Relaxed structures from a DFT study of F on O's site in amorphous In-Ga-Zn oxide (In:Ga:Zn = 1:2:1)

They can include metastable forms and reference structures, such as a clean host or a free molecule. Learned potentials proposed many of the starting structures, and made any amorphous part.

A periodic cell (FGa36In18O98Zn18, charge +1), relaxed in r2SCAN:
171
Lattice="12.8631 0 0 0 12.8631 0 0 0 12.8631" pbc="T T T"
O 5.236 12.378 0.126
In 4.008 1.198 0.212
O 9.867 5.249 0.35
Ga 1.932 5.957 0.365
In 3.182 9.591 0.408
O 7.154 9.914 0.439
O 12.525 9.868 0.403
O 3.596 5.11 0.503
O 2.038 7.791 0.549
Zn 0.358 1.847 0.597
O 6.808 4.967 0.59
O 11.993 7.223 0.557
O 8.208 7.401 0.703
Ga 10.344 2.596 0.939
O 11.942 3.659 0.871
O 2.238 2.207 0.964
F 0.698 12.506 1.122
O 4.877 2.788 1.304
Ga 6.746 3.174 1.267
In 6.3 8.268 1.33
Ga 0.439 8.463 1.256
O 11.524 1.221 1.477
O 8.594 2.601 1.63
Ga 3.103 3.701 1.675
In 10.225 6.934 1.716
Ga 5.074 11.603 1.782
O 9.682 11.898 1.805
O 1.48 4.935 1.878
O 4.76 9.752 1.932
O 3.524 12.705 2.045
O 2.008 10.155 2.075
Ga 12.645 4.425 2.428
Ga 1.869 11.899 2.432
Ga 11.285 12.597 2.522
O 10.263 8.773 2.763
O 6.226 12.289 2.96
O 11.539 5.743 3.102
O 6.095 7.227 3.08
O 0.314 8.292 3.06
O 6.688 3.661 3.292
O 8.916 6.358 3.268
In 8.174 11.683 3.251
Zn 2.999 1.348 3.411
Zn 7.095 5.614 3.443
O 12.192 11.203 3.377
O 3.254 3.333 3.522
Zn 8.42 2.427 3.593
Ga 11.725 9.43 3.623
O 1.425 0.291 3.653
O 0.077 3.272 3.845
Zn 8.716 8.323 3.81
Zn 1.98 9.149 3.785
O 7.298 9.726 3.828
O 11.049 0.664 4.13
O 3.404 7.953 4.139
In 5.23 8.945 4.121
O 10.018 3.393 4.2
O 8.241 0.692 4.332
Ga 9.95 5.244 4.386
Ga 11.517 2.387 4.632
In 5.107 3.275 4.648
Zn 12.68 6.737 4.553
Zn 1.744 3.998 4.693
Zn 5.292 12.312 4.672
O 4.353 1.177 4.894
O 4.226 10.702 4.88
O 9.442 11.008 4.9
Zn 0.619 12.199 5.036
O 1.503 5.873 5.101
O 1.528 10.356 5.247
O 12.01 8.558 5.26
O 8.174 5.193 5.361
Ga 3.14 6.667 5.38
O 4.483 5.348 5.467
Ga 10.51 12.355 5.476
O 11.104 5.797 5.716
O 8.965 8.272 5.816
In 7.796 10.058 5.94
O 6.197 8.32 6.032
O 6.688 11.932 6.02
Ga 7.885 0.625 6.155
O 2.039 2.695 6.163
O 7.128 2.369 6.328
O 11.876 2.11 6.42
Ga 3.019 10.873 6.351
O 12.116 12.105 6.378
Ga 3.337 1.392 6.503
In 7.614 6.803 6.537
Zn 0.167 9.831 6.531
Zn 10.715 7.988 6.611
O 2.267 12.658 6.556
O 9.655 0.414 6.848
O 4.657 3.034 6.759
Zn 8.141 3.911 6.83
O 3.388 7.631 7.034
Ga 0.573 2.75 7.229
Ga 4.751 4.841 7.236
Ga 11.145 5.066 7.414
O 4.435 10.681 7.649
O 6.526 5.21 7.66
In 5.127 8.751 7.745
Ga 11.598 0.683 7.795
Ga 5.939 1.952 7.798
O 12.787 4.338 7.834
O 11.731 9.308 7.805
O 4.451 0.717 7.924
O 1.659 10.431 7.873
O 7.141 0.45 8.034
O 9.658 4.109 7.973
O 7.156 10.157 7.98
Ga 6.006 11.763 7.965
O 10.984 6.748 8.187
Ga 1.202 12.333 8.17
O 0.613 1.304 8.362
O 8.296 7.084 8.467
O 3.683 5.324 8.629
Ga 2.787 6.942 8.649
Zn 8.913 0.404 8.93
O 1.049 6.674 9.018
Zn 12.454 7.87 9.046
O 12.305 12.08 8.953
Ga 11.276 10.541 9.141
O 9.568 11.457 9.097
O 10.662 1.414 9.259
O 5.626 2.878 9.326
Ga 8.434 10.034 9.337
O 5.615 7.62 9.413
In 6.923 6.007 9.64
Ga 9.763 7.218 9.607
O 2.357 12.344 9.648
Ga 4.083 0.173 9.747
O 9.965 9.069 9.741
O 2.083 3.294 9.797
In 0.656 4.76 9.802
In 9.829 3.292 9.929
Zn 3.916 3.739 9.924
O 3.159 8.314 9.902
In 2.041 10.108 9.936
O 5.571 11.984 9.851
O 8.141 1.899 10.133
O 12.691 9.7 10.309
Zn 1.641 1.542 10.416
O 11.617 4.127 10.53
Ga 6.738 3.187 10.749
O 7.333 9.638 10.713
O 8.114 4.52 10.766
O 11.259 6.983 10.772
O 5.432 4.754 10.947
Ga 4.794 8.263 10.903
Zn 11.366 0.865 10.987
O 3.682 1.427 11.033
O 8.356 7.066 11.076
O 0.338 0.912 11.671
O 4.589 9.831 11.746
In 6.308 11.178 11.71
O 0.926 5.431 11.825
In 11.489 8.757 11.827
O 11.074 11.997 11.849
Ga 8.311 1.262 11.91
O 2.071 10.743 11.906
O 9.993 2.07 12.044
In 0.213 11.57 12.108
O 8.198 12.329 12.091
In 11.712 5.362 12.209
Ga 8.193 8.746 12.152
O 6.824 2.277 12.392
Ga 8.285 5.748 12.47
O 5.292 7.299 12.451
O 9.757 9.616 12.518
Ga 5.21 5.46 12.625
Ga 9.645 11.42 12.856

A periodic cell (FGa36In18O98Zn18, charge +1), relaxed in HSE06:
171
Lattice="12.8631 0 0 0 12.8631 0 0 0 12.8631" pbc="T T T"
O 5.248 12.375 0.118
In 4.026 1.194 0.21
O 9.859 5.282 0.341
Ga 1.921 5.947 0.363
In 3.166 9.579 0.401
O 7.128 9.9 0.422
O 12.529 9.853 0.395
O 3.584 5.099 0.487
Zn 0.359 1.834 0.598
O 6.799 4.971 0.571
O 11.966 7.227 0.559
O 2.028 7.781 0.555
O 8.193 7.408 0.699
Ga 10.339 2.572 0.94
O 11.915 3.656 0.877
O 2.249 2.193 0.958
F 0.71 12.496 1.127
Ga 0.422 8.441 1.248
O 4.886 2.787 1.283
Ga 6.75 3.183 1.252
In 6.278 8.261 1.308
O 11.52 1.21 1.487
O 8.591 2.622 1.635
Ga 3.1 3.69 1.658
In 10.212 6.931 1.723
Ga 5.09 11.59 1.765
O 9.665 11.896 1.815
O 1.468 4.916 1.863
O 4.754 9.749 1.913
O 3.549 12.711 2.031
O 2.026 10.168 2.068
Ga 12.631 4.419 2.423
Ga 1.907 11.908 2.417
Ga 11.26 12.597 2.538
O 10.274 8.759 2.773
O 6.231 12.267 2.952
O 11.537 5.741 3.102
O 6.098 7.251 3.068
O 0.322 8.306 3.051
O 6.664 3.678 3.3
O 8.919 6.362 3.279
In 8.172 11.701 3.273
Zn 3.01 1.34 3.409
O 12.158 11.206 3.403
O 3.252 3.329 3.504
Zn 7.091 5.631 3.451
Zn 8.408 2.447 3.597
Ga 11.734 9.422 3.626
O 1.451 0.262 3.66
O 0.06 3.276 3.846
Zn 8.724 8.336 3.822
Zn 1.998 9.153 3.767
O 7.302 9.738 3.85
O 11.027 0.677 4.136
In 5.245 8.951 4.121
O 10.008 3.404 4.222
O 3.423 7.965 4.158
O 8.211 0.71 4.332
Ga 9.948 5.253 4.399
Ga 11.504 2.395 4.642
In 5.082 3.288 4.637
Zn 12.679 6.727 4.554
Zn 1.739 3.99 4.682
Zn 5.303 12.316 4.666
O 4.356 1.187 4.893
O 4.237 10.702 4.87
O 9.425 11.038 4.916
Zn 0.602 12.16 5.017
O 1.513 5.872 5.086
O 1.543 10.347 5.249
O 12.024 8.548 5.258
O 8.175 5.223 5.377
Ga 3.142 6.666 5.375
O 4.475 5.343 5.461
Ga 10.504 12.373 5.49
O 11.109 5.792 5.724
O 8.966 8.289 5.83
In 7.798 10.069 5.943
O 6.198 8.318 6.043
O 6.69 11.939 6.024
Ga 7.876 0.631 6.158
O 2.047 2.701 6.172
Ga 3.035 10.881 6.338
O 11.882 2.114 6.422
O 7.15 2.369 6.374
O 12.108 12.138 6.38
Ga 3.341 1.393 6.501
Zn 0.21 9.783 6.541
In 7.622 6.824 6.551
Zn 10.724 7.994 6.616
O 2.284 12.652 6.559
O 4.677 3.04 6.742
O 9.635 0.426 6.848
Zn 8.141 3.932 6.838
O 3.38 7.613 7.039
Ga 0.576 2.749 7.227
Ga 4.761 4.842 7.225
Ga 11.152 5.068 7.422
O 4.458 10.668 7.625
O 6.519 5.235 7.662
In 5.105 8.735 7.731
Ga 11.636 0.682 7.803
Ga 5.94 1.947 7.808
O 11.757 9.294 7.807
O 4.435 0.743 7.936
O 12.786 4.326 7.852
O 1.681 10.423 7.873
O 7.127 0.437 8.049
O 9.672 4.105 7.973
O 7.191 10.169 7.973
Ga 6.026 11.743 7.971
O 10.975 6.744 8.195
Ga 1.225 12.326 8.165
O 0.633 1.3 8.352
O 8.294 7.067 8.474
O 3.687 5.32 8.613
Ga 2.774 6.926 8.65
Zn 8.933 0.409 8.895
O 12.334 12.067 8.942
O 1.045 6.649 9.033
Zn 12.44 7.845 9.078
Ga 11.297 10.535 9.126
O 9.602 11.463 9.101
O 10.686 1.411 9.257
O 5.632 2.883 9.331
Ga 8.454 10.057 9.339
O 5.61 7.644 9.411
In 6.911 6.023 9.638
Ga 9.752 7.227 9.609
O 2.365 12.322 9.646
Ga 4.083 0.156 9.741
O 9.967 9.071 9.723
In 0.647 4.744 9.82
O 5.56 11.961 9.844
O 2.083 3.304 9.855
In 9.837 3.289 9.912
Zn 3.92 3.753 9.909
O 3.139 8.305 9.899
In 2.018 10.095 9.933
O 8.162 1.913 10.12
O 12.682 9.686 10.31
Zn 1.664 1.53 10.44
O 11.598 4.144 10.534
Ga 6.755 3.206 10.737
O 8.118 4.537 10.748
O 7.355 9.666 10.71
O 11.243 7.001 10.78
O 5.441 4.774 10.934
Ga 4.767 8.259 10.898
Zn 11.364 0.853 10.997
O 3.683 1.388 11.043
O 8.338 7.079 11.075
O 0.34 0.897 11.676
In 6.297 11.168 11.701
O 0.896 5.439 11.835
In 11.472 8.768 11.831
O 4.575 9.821 11.75
Ga 8.308 1.261 11.888
O 2.048 10.715 11.897
O 11.082 11.992 11.876
O 9.989 2.05 12.051
In 0.212 11.564 12.125
O 8.194 12.333 12.091
In 11.691 5.373 12.208
Ga 8.185 8.754 12.15
O 6.841 2.294 12.375
O 5.264 7.295 12.447
Ga 8.277 5.765 12.463
O 9.748 9.626 12.514
Ga 5.2 5.458 12.614
Ga 9.635 11.427 12.86

A periodic cell (FGa36In18O98Zn18, charge -1), relaxed in r2SCAN:
171
Lattice="12.8631 0 0 0 12.8631 0 0 0 12.8631" pbc="T T T"
O 12.765 9.784 0.15
O 5.226 12.362 0.115
In 3.982 1.203 0.178
In 3.047 9.717 0.328
O 9.854 5.133 0.398
Ga 1.985 6.009 0.422
O 7.238 9.932 0.448
Zn 0.267 2.045 0.475
O 3.635 5.154 0.558
O 11.925 7.263 0.571
O 2.047 7.828 0.628
O 6.814 4.998 0.677
O 8.263 7.389 0.713
O 2.199 2.309 0.811
O 12.023 3.818 0.848
Ga 10.275 2.914 0.914
Ga 6.711 3.133 1.236
In 6.182 8.35 1.185
O 4.857 2.809 1.254
Ga 0.397 8.47 1.278
O 11.427 1.507 1.495
O 8.52 2.627 1.606
Ga 3.091 3.689 1.657
In 10.223 6.897 1.782
Ga 5.006 11.636 1.794
O 9.566 12.006 1.81
O 1.534 4.995 1.933
O 4.719 9.78 1.913
O 2.048 10.362 2.034
Ga 1.702 12.21 1.953
O 3.553 12.852 2.009
F 12.212 11.541 2.123
Ga 11.063 0.041 2.498
Ga 12.694 4.486 2.454
Zn 7.029 5.619 2.934
O 6.014 7.234 2.891
O 10.295 8.681 2.926
O 6.215 12.268 2.95
O 11.559 5.77 3.147
O 0.355 8.411 3.078
O 6.657 3.692 3.262
O 8.852 6.266 3.286
In 8.154 11.681 3.312
O 1.361 0.278 3.507
Zn 2.992 1.248 3.494
O 3.256 3.27 3.492
Zn 8.38 2.44 3.572
Zn 2.082 9.317 3.67
O 0.13 3.271 3.801
Zn 8.634 8.258 3.804
O 7.256 9.663 3.798
O 10.07 3.344 3.946
Ga 11.747 9.167 3.907
In 5.204 8.929 4.04
O 3.375 7.956 4.137
O 11.231 0.555 4.224
O 8.197 0.725 4.305
Ga 9.905 5.136 4.424
Ga 11.543 2.335 4.503
In 5.091 3.308 4.601
O 11.911 10.812 4.636
Zn 1.789 3.905 4.678
Zn 5.324 12.321 4.673
Zn 12.678 6.433 4.811
O 4.398 1.188 4.882
O 4.303 10.687 4.879
Zn 0.545 12.152 4.871
O 9.2 11.053 5.058
O 1.577 5.753 5.161
O 1.618 10.368 5.215
Ga 3.154 6.66 5.377
O 8.336 5.061 5.515
O 4.499 5.328 5.473
O 12.165 8.188 5.511
O 11.168 5.483 5.722
O 8.931 8.2 5.805
In 7.671 9.967 5.94
Ga 10.762 11.611 5.888
O 6.167 8.245 6.016
O 6.676 11.936 6.041
Ga 8.059 0.5 6.139
O 2.113 2.701 6.224
O 11.816 2.451 6.341
Ga 3.035 10.922 6.306
O 7.365 2.279 6.449
Zn 0.2 9.746 6.428
Ga 3.428 1.377 6.521
In 7.6 6.707 6.5
O 2.348 12.698 6.52
O 12.401 12.481 6.619
O 4.793 2.988 6.721
Zn 10.629 8.179 6.728
O 9.809 0.192 6.833
Zn 8.254 3.859 7.009
O 3.384 7.583 7.042
Ga 0.614 2.817 7.236
Ga 4.79 4.785 7.233
O 11.149 10.107 7.197
Ga 11.433 1.025 7.507
Ga 11.186 5.031 7.479
O 4.407 10.671 7.631
O 6.548 5.173 7.675
In 5.084 8.744 7.721
Ga 6.092 1.887 7.795
O 1.52 10.447 7.769
O 4.59 0.674 7.897
O 12.841 4.366 7.94
Ga 6 11.756 7.947
O 7.134 10.124 7.994
Ga 1 12.405 7.987
O 7.242 0.346 8.079
O 11.047 6.827 8.135
O 9.734 4.135 8.185
O 0.442 1.372 8.347
O 8.307 6.966 8.445
O 3.777 5.288 8.656
Ga 2.873 6.911 8.696
Zn 8.925 0.388 9.029
Ga 11.237 10.546 9.017
O 1.19 6.485 9.103
O 10.673 1.383 9.19
Zn 12.516 7.491 9.247
O 5.724 2.876 9.278
Ga 8.421 10.063 9.341
O 12.489 11.882 9.323
O 5.591 7.62 9.402
O 9.573 11.491 9.363
O 2.32 12.472 9.443
O 9.956 9.04 9.486
Ga 9.731 7.201 9.579
Ga 4.081 0.102 9.693
O 2.187 3.172 9.712
In 6.895 5.999 9.657
O 3.13 8.405 9.847
In 1.761 10.213 9.827
O 5.554 11.897 9.846
Zn 3.996 3.642 9.913
In 0.776 4.602 9.914
O 12.601 9.308 9.889
In 9.942 3.219 10.092
O 8.179 1.905 10.167
Zn 1.709 1.414 10.35
Zn 11.687 0.402 10.552
O 11.697 4.174 10.595
Ga 6.782 3.164 10.744
O 7.363 9.632 10.735
O 8.1 4.552 10.834
O 11.186 6.972 10.796
Ga 4.732 8.303 10.868
O 3.772 1.382 10.985
O 5.435 4.681 10.977
O 8.385 7.091 11.078
O 0.333 1.076 11.624
In 11.542 8.837 11.717
O 2.034 10.836 11.733
In 6.346 11.19 11.728
O 0.989 5.492 11.865
O 4.663 9.779 11.877
Ga 8.363 1.304 11.976
O 11.234 12.036 12.022
O 9.931 2.271 12.077
O 8.248 12.365 12.089
In 11.758 5.432 12.241
Ga 8.253 8.754 12.174
O 5.347 7.253 12.343
O 6.798 2.252 12.38
O 9.816 9.673 12.439
Ga 8.309 5.746 12.465
Ga 5.226 5.439 12.628
In 0.379 11.888 12.673
Ga 9.71 11.483 12.86

A periodic cell (FGa36In18O98Zn18, charge -1), relaxed in HSE06:
171
Lattice="12.8631 0 0 0 12.8631 0 0 0 12.8631" pbc="T T T"
O 5.253 12.366 0.119
In 3.997 1.192 0.18
O 12.752 9.772 0.161
In 3.033 9.704 0.318
O 9.848 5.169 0.388
Ga 1.974 5.999 0.417
O 7.212 9.918 0.432
Zn 0.27 2.024 0.474
O 3.622 5.141 0.537
O 11.912 7.257 0.583
O 2.036 7.817 0.624
O 6.801 5.009 0.661
O 8.254 7.398 0.71
O 2.209 2.29 0.811
Ga 10.272 2.889 0.907
O 11.995 3.813 0.852
O 4.864 2.803 1.239
Ga 6.713 3.149 1.222
In 6.168 8.344 1.172
Ga 0.388 8.454 1.276
O 11.421 1.493 1.483
O 8.519 2.658 1.613
Ga 3.088 3.679 1.64
In 10.215 6.89 1.789
Ga 5.02 11.627 1.786
O 9.557 12.008 1.817
O 1.523 4.976 1.915
O 4.727 9.777 1.905
Ga 1.71 12.198 1.942
O 2.071 10.356 2.024
O 3.563 12.839 1.989
F 12.196 11.523 2.153
Ga 12.682 4.481 2.448
Ga 11.063 0.035 2.494
Zn 7.029 5.633 2.938
O 6.016 7.251 2.882
O 10.306 8.667 2.932
O 6.223 12.247 2.95
O 0.361 8.424 3.072
O 11.556 5.763 3.15
O 6.635 3.703 3.266
O 8.856 6.267 3.295
In 8.159 11.698 3.329
O 1.377 0.259 3.498
Zn 3.003 1.234 3.475
O 3.253 3.266 3.474
Zn 8.371 2.453 3.574
Zn 2.091 9.316 3.666
O 0.117 3.275 3.8
Zn 8.648 8.269 3.817
O 7.263 9.671 3.819
Ga 11.754 9.161 3.908
O 10.059 3.347 3.982
In 5.216 8.94 4.033
O 3.397 7.966 4.15
O 11.237 0.564 4.21
O 8.186 0.736 4.314
Ga 9.905 5.142 4.439
Ga 11.537 2.338 4.509
In 5.067 3.315 4.586
Zn 1.786 3.897 4.669
O 11.908 10.796 4.658
Zn 5.338 12.325 4.675
Zn 12.677 6.427 4.82
O 4.394 1.193 4.876
O 4.317 10.687 4.877
Zn 0.535 12.148 4.858
O 1.585 5.753 5.141
O 9.195 11.068 5.069
O 1.629 10.374 5.212
Ga 3.157 6.657 5.367
O 8.34 5.091 5.533
O 4.491 5.321 5.461
O 12.168 8.186 5.509
O 11.169 5.483 5.736
O 8.931 8.214 5.82
In 7.672 9.974 5.942
Ga 10.761 11.598 5.907
O 6.175 8.246 6.027
O 6.686 11.944 6.049
Ga 8.066 0.502 6.146
O 2.124 2.708 6.233
O 11.83 2.436 6.341
Ga 3.044 10.929 6.295
Zn 0.202 9.759 6.415
Ga 3.435 1.378 6.516
O 7.4 2.269 6.501
In 7.61 6.726 6.517
O 2.362 12.697 6.528
O 12.404 12.475 6.618
O 4.822 2.993 6.699
Zn 10.638 8.177 6.734
O 9.814 0.189 6.84
Zn 8.261 3.877 7.014
O 3.379 7.568 7.04
Ga 0.617 2.811 7.234
Ga 4.803 4.785 7.216
O 11.152 10.106 7.204
Ga 11.448 1.016 7.511
Ga 11.195 5.035 7.493
O 4.423 10.658 7.613
O 6.542 5.201 7.678
In 5.066 8.729 7.706
Ga 6.098 1.879 7.809
O 1.523 10.444 7.77
O 4.582 0.694 7.904
O 12.843 4.351 7.95
O 7.158 10.132 7.987
Ga 6.014 11.738 7.954
Ga 1.011 12.401 7.986
O 7.232 0.332 8.098
O 11.052 6.827 8.15
O 9.752 4.128 8.189
O 0.455 1.367 8.338
O 8.318 6.948 8.453
O 3.776 5.287 8.628
Ga 2.858 6.898 8.687
Zn 8.938 0.391 9.008
Ga 11.239 10.542 9.018
O 1.184 6.468 9.118
O 10.687 1.382 9.19
O 5.723 2.881 9.283
Zn 12.514 7.482 9.28
Ga 8.428 10.078 9.343
O 12.493 11.873 9.311
O 5.591 7.645 9.398
O 9.587 11.494 9.368
O 2.321 12.455 9.441
O 9.95 9.044 9.474
Ga 9.729 7.213 9.588
Ga 4.078 0.085 9.684
In 6.89 6.021 9.656
O 2.189 3.188 9.779
O 3.116 8.39 9.838
In 1.744 10.206 9.818
O 5.542 11.878 9.84
Zn 4 3.676 9.894
In 0.763 4.592 9.928
O 12.588 9.307 9.904
In 9.952 3.213 10.084
O 8.187 1.924 10.151
Zn 1.736 1.405 10.377
Zn 11.702 0.383 10.549
O 11.681 4.195 10.597
Ga 6.793 3.19 10.732
O 7.374 9.656 10.735
O 8.096 4.577 10.823
O 11.172 6.99 10.814
Ga 4.71 8.306 10.86
O 3.767 1.333 10.999
O 5.441 4.712 10.962
O 8.369 7.109 11.077
O 0.338 1.061 11.623
In 11.53 8.845 11.731
O 2.004 10.793 11.723
In 6.333 11.183 11.722
Ga 8.352 1.307 11.948
O 0.961 5.494 11.871
O 4.64 9.779 11.869
O 11.241 12.033 12.038
O 9.914 2.276 12.07
O 8.246 12.374 12.09
In 11.741 5.436 12.248
Ga 8.247 8.763 12.174
O 5.313 7.262 12.343
O 6.812 2.278 12.364
O 9.807 9.685 12.432
Ga 8.304 5.764 12.459
Ga 5.214 5.448 12.616
In 0.382 11.87 12.674
Ga 9.706 11.495 12.861

A periodic cell (Ga36In18O99Zn18), relaxed in r2SCAN:
171
Lattice="12.8631 0 0 0 12.8631 0 0 0 12.8631" pbc="T T T"
O 5.21 12.369 0.123
In 3.988 1.206 0.186
Ga 1.977 6.006 0.334
O 12.536 9.821 0.322
O 3.605 5.106 0.45
O 9.841 5.087 0.374
In 3.102 9.675 0.393
O 7.155 9.891 0.426
O 11.941 7.222 0.542
Zn 0.207 1.932 0.583
O 6.774 5.005 0.588
O 2.018 7.839 0.562
O 8.269 7.375 0.702
O 12.059 3.848 0.775
O 2.175 2.246 0.872
Ga 10.225 3.02 0.851
Ga 6.674 3.187 1.216
O 4.832 2.786 1.294
In 6.251 8.277 1.28
Ga 0.385 8.448 1.266
O 0.146 12.538 1.476
O 11.309 1.669 1.576
O 8.47 2.666 1.551
Ga 3.064 3.698 1.635
In 10.232 6.896 1.754
Ga 4.999 11.612 1.78
O 9.805 11.91 1.802
O 1.547 5.017 1.873
O 4.706 9.755 1.909
O 3.436 12.75 1.961
O 1.965 10.284 2.067
Ga 11.345 0.002 2.341
Ga 12.707 4.496 2.386
Ga 1.696 12.052 2.361
O 10.332 8.697 2.865
O 6.219 12.241 2.92
O 6.056 7.224 3.009
O 11.562 5.752 3.115
O 0.354 8.332 3.064
In 8.212 11.698 3.211
O 6.643 3.702 3.267
Zn 7.06 5.612 3.253
O 8.89 6.312 3.277
Zn 3.055 1.318 3.418
Zn 8.39 2.431 3.497
O 3.258 3.307 3.485
O 0.139 3.28 3.74
Zn 2.029 9.202 3.733
O 1.51 0.281 3.794
Zn 8.698 8.309 3.788
Ga 11.768 9.258 3.845
O 7.291 9.698 3.781
O 10.025 3.377 3.99
O 11.187 0.605 4.086
O 3.411 7.951 4.141
In 5.234 8.95 4.097
O 11.999 11.052 4.101
O 8.183 0.717 4.231
Ga 11.531 2.386 4.427
Ga 9.919 5.181 4.409
In 5.1 3.302 4.618
Zn 1.776 3.925 4.674
Zn 12.687 6.509 4.707
Zn 5.347 12.304 4.66
O 4.413 1.174 4.872
O 4.272 10.702 4.893
O 9.346 11.019 4.897
O 1.57 5.782 5.136
Zn 0.725 12.088 5.117
O 1.609 10.258 5.315
Ga 10.809 12.043 5.329
O 8.253 5.119 5.424
Ga 3.163 6.662 5.385
O 12.158 8.265 5.401
O 4.512 5.346 5.465
O 11.142 5.587 5.721
O 8.974 8.227 5.79
In 7.801 10.03 5.914
O 6.215 8.295 6.007
O 6.726 11.928 6.002
Ga 8.016 0.575 6.078
O 2.09 2.658 6.18
O 7.266 2.331 6.341
O 11.833 2.372 6.257
Ga 3.064 10.865 6.383
Ga 3.398 1.346 6.484
In 7.623 6.758 6.499
O 9.791 0.302 6.626
Zn 0.254 9.653 6.586
O 12.279 12.334 6.579
O 2.324 12.639 6.587
O 4.734 3.01 6.722
Zn 10.687 8.086 6.687
Zn 8.214 3.883 6.915
O 3.424 7.617 7.045
Ga 0.586 2.745 7.183
Ga 4.782 4.809 7.228
Ga 11.395 0.964 7.446
O 11.412 9.753 7.425
Ga 11.178 5.024 7.458
Ga 6.045 1.92 7.749
O 6.544 5.206 7.658
In 5.166 8.746 7.726
O 4.47 10.669 7.657
O 4.569 0.675 7.867
O 12.82 4.301 7.872
O 1.615 10.433 7.877
Ga 6.055 11.767 7.929
O 7.247 0.408 8.002
O 7.192 10.141 7.964
O 9.697 4.113 8.096
Ga 1.041 12.361 8.112
O 11.032 6.784 8.175
O 0.388 1.289 8.284
O 8.281 7.06 8.447
O 3.728 5.293 8.63
Ga 2.846 6.933 8.674
O 1.131 6.499 8.944
Zn 8.89 0.382 9.025
O 10.64 1.373 9.122
Ga 11.288 10.506 9.072
O 9.6 11.485 9.201
O 5.693 2.875 9.258
Zn 12.498 7.548 9.263
Ga 8.456 10.061 9.335
O 5.564 7.631 9.424
O 12.539 11.849 9.411
O 2.354 12.459 9.545
In 6.89 6.009 9.639
Ga 9.722 7.207 9.58
Ga 4.118 0.138 9.68
O 2.156 3.146 9.735
O 9.977 9.051 9.68
In 0.765 4.622 9.816
O 5.619 11.972 9.825
Zn 3.968 3.671 9.881
O 3.07 8.347 9.924
In 1.833 10.164 9.938
In 9.899 3.225 10.035
O 12.672 9.291 10.088
O 8.153 1.871 10.161
Zn 11.68 0.491 10.495
Zn 1.765 1.425 10.492
O 11.692 4.14 10.518
Ga 6.765 3.164 10.712
O 7.356 9.668 10.711
O 8.108 4.53 10.778
O 11.148 6.932 10.808
O 5.434 4.738 10.909
Ga 4.707 8.309 10.89
O 3.792 1.4 10.998
O 8.325 7.071 11.075
O 0.358 0.945 11.695
In 6.314 11.197 11.714
O 0.993 5.539 11.755
In 11.454 8.776 11.775
O 4.561 9.866 11.768
O 1.982 10.836 11.888
O 11.087 12.043 11.859
Ga 8.336 1.327 11.992
O 9.92 2.28 12.036
Ga 8.198 8.742 12.148
In 11.77 5.392 12.177
O 8.187 12.386 12.172
O 6.752 2.274 12.355
O 5.277 7.313 12.403
In 0.192 11.721 12.406
Ga 8.287 5.72 12.455
O 9.748 9.654 12.488
Ga 5.203 5.476 12.568
Ga 9.665 11.467 12.84
